Relaxed point defects in TiCd14Se16 (Pma2)

Each is one defect in a periodic cell, named by the atoms that it adds and removes. Nearby atoms may have rearranged, and its site needn't be the most stable one. Unless it was free, the lattice is the bulk crystal's, which may come from another functional.

One interstitial Cu atom (Cd28CuSe32Ti2, net moment 1 μB), relaxed in r2SCAN+rVV10 with the lattice free:
63
Lattice="-8.5704 0 0 -17.1407 0.0079 -12.0276 -17.1407 -17.0769 0.0113" pbc="T T T"
Cd -23.566 -6.308 -11.959
Cd -27.851 -10.765 -11.889
Se -40.706 -17.032 -10.78
Se -36.421 -13.121 -10.823
Se -19.281 0.007 -10.817
Se -23.566 -4.017 -10.674
Se -32.136 -12.955 -10.607
Se -19.281 -4.105 -10.6
Se -27.851 -8.499 -10.526
Se -23.566 -8.528 -10.512
Cd -38.5 -17.046 -9.208
Cd -34.342 -17.046 -9.208
Cd -34.471 -12.85 -9.165
Cd -29.802 -12.85 -9.165
Cd -25.64 -4.175 -9.094
Cd -21.491 -4.175 -9.094
Cd -25.717 -8.521 -8.989
Cd -21.414 -8.521 -8.989
Se -34.287 -14.97 -7.578
Se -29.985 -14.97 -7.578
Se -29.978 -10.745 -7.577
Se -25.724 -10.745 -7.577
Se -21.426 -6.313 -7.554
Se -17.135 -6.313 -7.554
Se -17.143 -2.026 -7.561
Se -12.848 -2.026 -7.561
Cd -32.136 -14.975 -6.06
Cd -23.566 -10.719 -6.066
Cd -27.851 -14.971 -6.028
Cd -27.851 -10.744 -6.002
Cd -19.281 -6.321 -6.023
Cd -14.995 -6.332 -6.011
Cd -14.995 -2.058 -6.042
Cd -10.71 -2.018 -6.006
Se -23.566 -8.54 -4.576
Se -19.281 -8.525 -4.571
Se -23.566 -12.843 -4.51
Se -14.995 -4.182 -4.484
Se -10.71 -4.177 -4.49
Se -27.851 -17.014 -4.355
Se -23.566 -17.05 -4.424
Se -19.281 -12.871 -4.424
Cd -21.425 -8.53 -3.038
Cd -17.136 -8.53 -3.038
Cd -21.463 -12.85 -2.927
Cd -17.098 -12.85 -2.927
Cd -12.853 -4.178 -2.949
Cd -8.567 -4.178 -2.949
Cd -25.676 -17.044 -2.846
Cd -21.456 -17.044 -2.846
Se -21.389 -10.655 -1.488
Se -17.172 -10.655 -1.488
Se -17.115 -6.382 -1.512
Se -12.875 -6.382 -1.512
Se -8.54 -2.104 -1.295
Se -4.31 -2.104 -1.295
Se -21.524 -14.917 -1.238
Se -17.038 -14.917 -1.238
Ti -23.566 -14.957 -0.014
Cd -14.995 -10.665 -0.043
Cd -10.71 -6.37 -0.035
Ti -10.71 -2.077 -0.039
Cu -6.425 -2.057 -0.037
